Relaxed crystal structures

Bi(TeO3)I (P21/c), relaxed in r2SCAN+D4:
{"group": "P2_1/c", "cell": {"a": 9.146, "b": 7.108, "c": 8.042, "beta": 104.34}, "sites": [["Bi", "4e", 0.0961, 0.1243, 0.3293], ["Te", "4e", 0.2348, 0.6772, 0.5071], ["I", "4e", 0.3689, 0.165, 0.6472], ["O", "4e", 0.0703, 0.6469, 0.9729], ["O", "4e", 0.1071, 0.0022, 0.8742], ["O", "4e", 0.2085, 0.6188, 0.7268]]}

BiOCl (P4/nmm), relaxed in r2SCAN+D4:
{"group": "P4/nmm", "origin": 2, "cell": {"a": 3.888, "c": 7.43}, "sites": [["Bi", "2c", 0.25, 0.25, 0.1688], ["O", "2a", 0.75, 0.25, 0], ["Cl", "2c", 0.25, 0.25, 0.6507]]}

BiO(IO3) (Pca21), relaxed in r2SCAN+D4:
{"group": "Pca2_1", "cell": {"a": 5.633, "b": 11.053, "c": 5.714}, "sites": [["Bi", "4a", -0.0178, 0.1099, 0], ["I", "4a", 0.5022, 0.3675, 0.0247], ["O", "4a", 0.2615, -0.0016, 0.266], ["O", "4a", 0.62, 0.2197, 1.1176], ["O", "4a", 0.7557, 0.4319, 0.8682], ["O", "4a", 0.3466, 0.2975, 0.7777]]}

BiMoO4Cl (C2/m), relaxed in r2SCAN+D4:
{"group": "C2/m", "cell": {"a": 5.328, "b": 5.335, "c": 15.823, "beta": 89.05}, "sites": [["Bi", "4i", 0.2459, 0, 0.082], ["Mo", "4i", 0.7608, 0, 0.369], ["Cl", "4i", 0.7416, 0, 0.1699], ["O", "4g", 0, 0.25, 0], ["O", "8j", 0.9761, 0.255, 0.3423], ["O", "4i", 0.7506, 0, 0.4739]]}

BiMoO4Cl (P21/m), relaxed in r2SCAN+D4:
{"group": "P2_1/m", "cell": {"a": 3.837, "b": 3.705, "c": 15.828, "beta": 89.24}, "sites": [["Bi", "2e", 0.2455, 0.25, 0.082], ["Mo", "2e", 0.766, 0.75, 0.3691], ["Cl", "2e", 0.7405, 0.75, 0.1698], ["O", "2e", 0.7499, 0.25, 0.0013], ["O", "2e", 0.2217, 0.75, 0.3443], ["O", "2e", 0.7055, 0.25, 0.3406], ["O", "2e", 0.7503, 0.75, 0.474]]}

BiOBr (P4/nmm), relaxed in r2SCAN+D4:
{"group": "P4/nmm", "origin": 2, "cell": {"a": 3.919, "c": 8.274}, "sites": [["Bi", "2c", 0.25, 0.25, 0.1506], ["O", "2a", 0.75, 0.25, 0], ["Br", "2c", 0.25, 0.25, 0.6607]]}

BiMoO4Cl (Pca21), relaxed in r2SCAN+D4:
{"group": "Pca2_1", "cell": {"a": 5.483, "b": 14.936, "c": 5.467}, "sites": [["Bi", "4a", 0.5202, 0.0845, 0.98], ["Mo", "4a", 0.0071, 0.2698, -0.0072], ["Cl", "4a", 1.0254, 0.4177, 0.1024], ["O", "4a", -0.0552, 0.1515, 0.0708], ["O", "4a", 0.2408, 1.0013, 0.262], ["O", "4a", 0.6853, 0.28, 0.2437], ["O", "4a", 0.2087, 0.2569, 0.3493]]}

Bi3MoO6Cl3 (P21/m), relaxed in r2SCAN+D4:
{"group": "P2_1/m", "cell": {"a": 3.867, "b": 3.77, "c": 30.798, "beta": 89.51}, "sites": [["Bi", "2e", 0.2472, 0.25, 0.0416], ["Bi", "2e", 0.7359, 0.75, 0.2061], ["Bi", "2e", 0.2302, 0.25, 0.2893], ["Mo", "2e", 0.7641, 0.75, 0.4336], ["Cl", "2e", 0.7441, 0.75, 0.0863], ["Cl", "2e", 0.239, 0.25, 0.1614], ["Cl", "2e", 0.7272, 0.75, 0.3333], ["O", "2e", 0.75, 0.25, 0.0005], ["O", "2e", 0.7331, 0.25, 0.2481], ["O", "2e", 0.2332, 0.75, 0.2472], ["O", "2e", 0.2163, 0.75, 0.421], ["O", "2e", 0.7059, 0.25, 0.4204], ["O", "2e", 0.7501, 0.75, 0.4875]]}

Bi3MoO6Cl3 (C2/m), relaxed in r2SCAN+D4:
{"group": "C2/m", "cell": {"a": 5.404, "b": 5.407, "c": 30.74, "beta": 89.4}, "sites": [["Bi", "4i", 0.2475, 0, 0.0416], ["Bi", "4i", 0.7376, 0, 0.2062], ["Bi", "4i", 0.2326, 0, 0.2894], ["Mo", "4i", 0.7618, 0, 0.4337], ["Cl", "4i", 0.7449, 0, 0.0863], ["Cl", "4i", 0.2403, 0, 0.1615], ["Cl", "4i", 0.73, 0, 0.3334], ["O", "4g", 0, 0.25, 0], ["O", "8j", 0.9852, 0.25, 0.2478], ["O", "8j", 0.9714, 0.2532, 0.4207], ["O", "4i", 0.7501, 0, 0.4877]]}

Bi2MoO5Cl2 (C2/m), relaxed in r2SCAN+D4:
{"group": "C2/m", "cell": {"a": 5.54, "b": 5.508, "c": 22.355, "beta": 92.04}, "sites": [["Bi", "4i", 0.1679, 0, 0.2784], ["Bi", "4i", 0.284, 0, 0.6095], ["Mo", "4i", 0.3207, 0, 0.8447], ["O", "4i", 0.23, 0, 0.764], ["O", "8j", 0.0174, 0.2536, 0.844], ["O", "8j", 0.0306, 0.2494, 0.6653], ["Cl", "4i", 0.2416, 0, 0.4502], ["Cl", "4i", 0.2429, 0, 0.9449]]}

Bi3NbMoO8Cl4 (P21/m), relaxed in r2SCAN+rVV10:
{"group": "P2_1/m", "cell": {"a": 3.925, "b": 3.795, "c": 39.012, "beta": 89.47}, "sites": [["Bi", "2e", 0.247, 0.25, 0.0324], ["Bi", "2e", 0.7353, 0.75, 0.1585], ["Bi", "2e", 0.2293, 0.25, 0.2233], ["Nb", "2e", 0.1645, 0.25, 0.3799], ["Mo", "2e", 0.3052, 0.75, 0.4498], ["Cl", "2e", 0.7438, 0.75, 0.0669], ["Cl", "2e", 0.2385, 0.25, 0.124], ["Cl", "2e", 0.7264, 0.75, 0.2584], ["Cl", "2e", 0.2274, 0.25, 0.3217], ["O", "2e", 0.7499, 0.25, 0.0005], ["O", "2e", 0.7323, 0.25, 0.1914], ["O", "2e", 0.2324, 0.75, 0.1905], ["O", "2e", 0.7117, 0.25, 0.3821], ["O", "2e", 0.2229, 0.75, 0.3927], ["O", "2e", 0.2326, 0.25, 0.4371], ["O", "2e", 0.7448, 0.75, 0.4452], ["O", "2e", 0.2484, 0.75, 0.4924]]}

Bi3NbO5Cl4 (P21/m), relaxed in r2SCAN+rVV10:
{"group": "P2_1/m", "cell": {"a": 3.864, "b": 3.817, "c": 33.088, "beta": 89.63}, "sites": [["Bi", "2e", 0.2479, 0.25, 0.0384], ["Bi", "2e", 0.7396, 0.75, 0.1883], ["Bi", "2e", 0.2352, 0.25, 0.2652], ["Nb", "2e", 0.764, 0.75, 0.3937], ["Cl", "2e", 0.7457, 0.75, 0.0794], ["Cl", "2e", 0.242, 0.25, 0.1473], ["Cl", "2e", 0.7331, 0.75, 0.3049], ["Cl", "2e", 0.7506, 0.75, 0.4623], ["O", "2e", 0.75, 0.25, 0.0002], ["O", "2e", 0.7375, 0.25, 0.2269], ["O", "2e", 0.2376, 0.75, 0.2265], ["O", "2e", 0.2279, 0.75, 0.3825], ["O", "2e", 0.7187, 0.25, 0.3829]]}

Bi2NbO4Cl3 (P21/m), relaxed in r2SCAN+rVV10:
{"group": "P2_1/m", "cell": {"a": 3.92, "b": 3.837, "c": 24.819, "beta": 94.33}, "sites": [["Bi", "2e", 0.7972, 0.75, 0.0987], ["Bi", "2e", 0.3456, 0.25, 0.2003], ["Nb", "2e", 0.4084, 0.25, 0.4464], ["Cl", "2e", 0.2714, 0.25, 0.0447], ["Cl", "2e", 0.8723, 0.75, 0.2553], ["Cl", "2e", 0.4261, 0.25, 0.3544], ["O", "2e", 0.8217, 0.25, 0.1499], ["O", "2e", 0.3213, 0.75, 0.1491], ["O", "2e", 0.957, 0.25, 0.4486], ["O", "2e", 0.4768, 0.75, 0.4662]]}

Bi6NbO8Cl7 (P21/m), relaxed in r2SCAN+D4:
{"group": "P2_1/m", "cell": {"a": 3.909, "b": 3.862, "c": 54.739, "beta": 91.96}, "sites": [["Bi", "2e", 0.7717, 0.75, 0.045], ["Bi", "2e", 0.2936, 0.25, 0.0909], ["Bi", "2e", 0.8369, 0.75, 0.1809], ["Bi", "2e", 0.3588, 0.25, 0.2269], ["Bi", "2e", 0.9019, 0.75, 0.3169], ["Bi", "2e", 0.4238, 0.25, 0.3628], ["Nb", "2e", 0.425, 0.25, 0.4759], ["Cl", "2e", 0.2599, 0.25, 0.0205], ["Cl", "2e", 0.8054, 0.75, 0.1154], ["Cl", "2e", 0.3251, 0.25, 0.1564], ["Cl", "2e", 0.8706, 0.75, 0.2514], ["Cl", "2e", 0.3902, 0.25, 0.2924], ["Cl", "2e", 0.9361, 0.75, 0.3878], ["Cl", "2e", 0.4651, 0.25, 0.4342], ["O", "2e", 0.7827, 0.25, 0.0681], ["O", "2e", 0.2826, 0.75, 0.0679], ["O", "2e", 0.8479, 0.25, 0.204], ["O", "2e", 0.3478, 0.75, 0.2038], ["O", "2e", 0.913, 0.25, 0.34], ["O", "2e", 0.4129, 0.75, 0.3398], ["O", "2e", 0.9717, 0.25, 0.4768], ["O", "2e", 0.485, 0.75, 0.4847]]}

Bi2MoO5Cl2 (C2/m), relaxed in r2SCAN+rVV10:
{"group": "C2/m", "cell": {"a": 5.527, "b": 5.499, "c": 22.196, "beta": 92.01}, "sites": [["Bi", "4i", 0.1724, 0, 0.2777], ["Bi", "4i", 0.2808, 0, 0.6094], ["Mo", "4i", 0.3212, 0, 0.8453], ["O", "4i", 0.2312, 0, 0.7641], ["O", "8j", 0.0186, 0.2529, 0.8447], ["O", "8j", 0.0289, 0.2498, 0.6656], ["Cl", "4i", 0.2419, 0, 0.4505], ["Cl", "4i", 0.2434, 0, 0.9463]]}

Bi6MoO9Cl6 (C2/m), relaxed in r2SCAN+D4:
{"group": "C2/m", "cell": {"a": 5.514, "b": 5.503, "c": 52.042, "beta": 90.88}, "sites": [["Bi", "4i", 0.2568, 0, 0.0471], ["Bi", "4i", 0.7638, 0, 0.0953], ["Bi", "4i", 0.2774, 0, 0.1896], ["Bi", "4i", 0.7843, 0, 0.2377], ["Bi", "4i", 0.314, 0, 0.332], ["Bi", "4i", 0.8525, 0, 0.3803], ["Mo", "4i", 0.3329, 0, 0.4332], ["Cl", "4i", 0.7531, 0, 0.0214], ["Cl", "4i", 0.2675, 0, 0.121], ["Cl", "4i", 0.7737, 0, 0.1638], ["Cl", "4i", 0.2882, 0, 0.2634], ["Cl", "4i", 0.7956, 0, 0.3063], ["Cl", "4i", 0.2477, 0, 0.4763], ["O", "8j", 0.0103, 0.25, 0.0712], ["O", "8j", 0.0309, 0.25, 0.2136], ["O", "8j", 0.0573, 0.2494, 0.356], ["O", "4i", 0.2497, 0, 0.3985], ["O", "8j", 0.0305, 0.2533, 0.4329]]}

Bi2MoO5Cl2 (P2/c), relaxed in r2SCAN+rVV10:
{"group": "P2/c", "cell": {"a": 22.301, "b": 5.469, "c": 5.458, "beta": 92.33}, "sites": [["Bi", "4g", 0.1103, 0.2568, 0.0267], ["Bi", "4g", 0.2236, 0.2379, 0.5671], ["Mo", "4g", 0.3467, 0.2572, 0.0824], ["O", "4g", 0.1663, 0.0035, 0.2796], ["O", "4g", 0.1675, 0.4963, 0.7811], ["O", "4g", 0.2673, 0.2002, 0.9912], ["O", "4g", 0.339, 0.4555, 0.7224], ["O", "4g", 0.3526, 0.0668, 0.3359], ["Cl", "4g", 0.05, 0.2503, 0.509], ["Cl", "4g", 0.446, 0.2677, 0.9898]]}

Bi5Mo2O11Cl5 (P-1), relaxed in r2SCAN+D4:
{"group": "P-1", "cell": {"a": 3.917, "b": 3.832, "c": 52.194, "alpha": 90.48, "beta": 88.32, "gamma": 89.89}, "sites": [["Bi", "2i", 0.2405, 0.2528, 0.0241], ["Bi", "2i", 0.7034, 0.7637, 0.119], ["Bi", "2i", 0.1844, 0.2693, 0.1673], ["Bi", "2i", 0.6643, 0.7902, 0.2621], ["Bi", "2i", 0.1778, 0.3223, 0.3105], ["Mo", "2i", 0.6166, 0.8197, 0.3635], ["Mo", "2i", 0.9347, 0.247, 0.4735], ["Cl", "2i", 0.7304, 0.7558, 0.05], ["Cl", "2i", 0.2135, 0.2607, 0.0931], ["Cl", "2i", 0.6744, 0.7724, 0.1931], ["Cl", "2i", 0.1589, 0.2781, 0.2363], ["Cl", "2i", 0.5067, 0.7391, 0.4065], ["O", "2i", 0.7499, 0.25, 0.0002], ["O", "2i", 0.6939, 0.2666, 0.1433], ["O", "2i", 0.194, 0.7665, 0.1429], ["O", "2i", 0.6432, 0.2873, 0.2865], ["O", "2i", 0.1441, 0.786, 0.286], ["O", "2i", 0.5499, 0.745, 0.3288], ["O", "2i", 0.0574, 0.7791, 0.3633], ["O", "2i", 0.5587, 0.2723, 0.3633], ["O", "2i", 0.9948, 0.2433, 0.4418], ["O", "2i", 0.4908, 0.2476, 0.4773], ["O", "2i", -0.0021, 0.748, 0.4825]]}

Bi6MoO9Cl6 (P21/m), relaxed in r2SCAN+D4:
{"group": "P2_1/m", "cell": {"a": 3.907, "b": 3.828, "c": 52.203, "beta": 91.93}, "sites": [["Bi", "2e", 0.7712, 0.75, 0.0476], ["Bi", "2e", 0.293, 0.25, 0.096], ["Bi", "2e", 0.8356, 0.75, 0.1911], ["Bi", "2e", 0.3574, 0.25, 0.2395], ["Bi", "2e", 0.9006, 0.75, 0.3346], ["Bi", "2e", 0.4223, 0.25, 0.3829], ["Mo", "2e", 0.4133, 0.25, 0.4736], ["Cl", "2e", 0.2597, 0.25, 0.0217], ["Cl", "2e", 0.8046, 0.75, 0.1218], ["Cl", "2e", 0.3241, 0.25, 0.1652], ["Cl", "2e", 0.8692, 0.75, 0.2654], ["Cl", "2e", 0.3888, 0.25, 0.3087], ["Cl", "2e", 0.9339, 0.75, 0.4094], ["O", "2e", 0.7822, 0.25, 0.072], ["O", "2e", 0.282, 0.75, 0.0716], ["O", "2e", 0.8467, 0.25, 0.2155], ["O", "2e", 0.3465, 0.75, 0.2151], ["O", "2e", 0.9115, 0.25, 0.359], ["O", "2e", 0.4113, 0.75, 0.3586], ["O", "2e", 0.4464, 0.25, 0.4418], ["O", "2e", 0.972, 0.25, 0.4774], ["O", "2e", 0.4841, 0.75, 0.4826]]}

Bi6MoO9Cl6 (C2/m), relaxed in r2SCAN+D4:
{"group": "C2/m", "cell": {"a": 5.443, "b": 5.444, "c": 53.048, "beta": 89.62}, "sites": [["Bi", "4i", 0.7469, 0, 0.0471], ["Bi", "4i", 0.2438, 0, 0.095], ["Bi", "4i", 0.7375, 0, 0.1892], ["Bi", "4i", 0.2344, 0, 0.2371], ["Bi", "4i", 0.7282, 0, 0.3313], ["Bi", "4i", 0.2249, 0, 0.3792], ["Mo", "4i", 0.7625, 0, 0.4619], ["Cl", "4i", 0.2486, 0, 0.0215], ["Cl", "4i", 0.7421, 0, 0.1206], ["Cl", "4i", 0.2392, 0, 0.1636], ["Cl", "4i", 0.7328, 0, 0.2627], ["Cl", "4i", 0.2299, 0, 0.3057], ["Cl", "4i", 0.7235, 0, 0.4044], ["O", "8j", 0.9953, 0.25, 0.0711], ["O", "8j", 0.986, 0.25, 0.2132], ["O", "8j", 0.9767, 0.25, 0.3553], ["O", "8j", 0.9691, 0.2521, 0.4545], ["O", "4i", 0.7498, 0, 0.4932]]}

Bi6MoO9Cl6 (Pc), relaxed in r2SCAN+D4:
{"group": "Pc", "cell": {"a": 26.231, "b": 5.487, "c": 5.484, "beta": 90.96}, "sites": [["Bi", "2a", 0.094, 0.2497, 0.008], ["Bi", "2a", 0.1899, 0.2502, 0.5156], ["Bi", "2a", 0.3781, 0.25, 0.0306], ["Bi", "2a", 0.474, 0.25, 0.5383], ["Bi", "2a", 0.6622, 0.2573, 0.064], ["Bi", "2a", 0.7582, 0.2377, 0.5926], ["Mo", "2a", 0.8638, 0.2567, 0.0918], ["Cl", "2a", 0.043, 0.2484, 0.5034], ["Cl", "2a", 0.2424, 0.2501, 0.0197], ["Cl", "2a", 0.3279, 0.25, 0.5266], ["Cl", "2a", 0.5265, 0.2496, 0.0426], ["Cl", "2a", 0.6121, 0.2512, 0.5503], ["Cl", "2a", 0.9484, 0.2734, 0.988], ["O", "2a", 0.1424, 0, 0.2617], ["O", "2a", 0.1424, 0.5, 0.7617], ["O", "2a", 0.4265, 0, 0.2845], ["O", "2a", 0.4265, 0.5, 0.7845], ["O", "2a", 0.7101, 0.0039, 0.3101], ["O", "2a", 0.7111, 0.496, 0.8118], ["O", "2a", 0.7967, 0.1983, 0.0085], ["O", "2a", 0.857, 0.4592, 0.7347], ["O", "2a", 0.8695, 0.064, 0.3404]]}
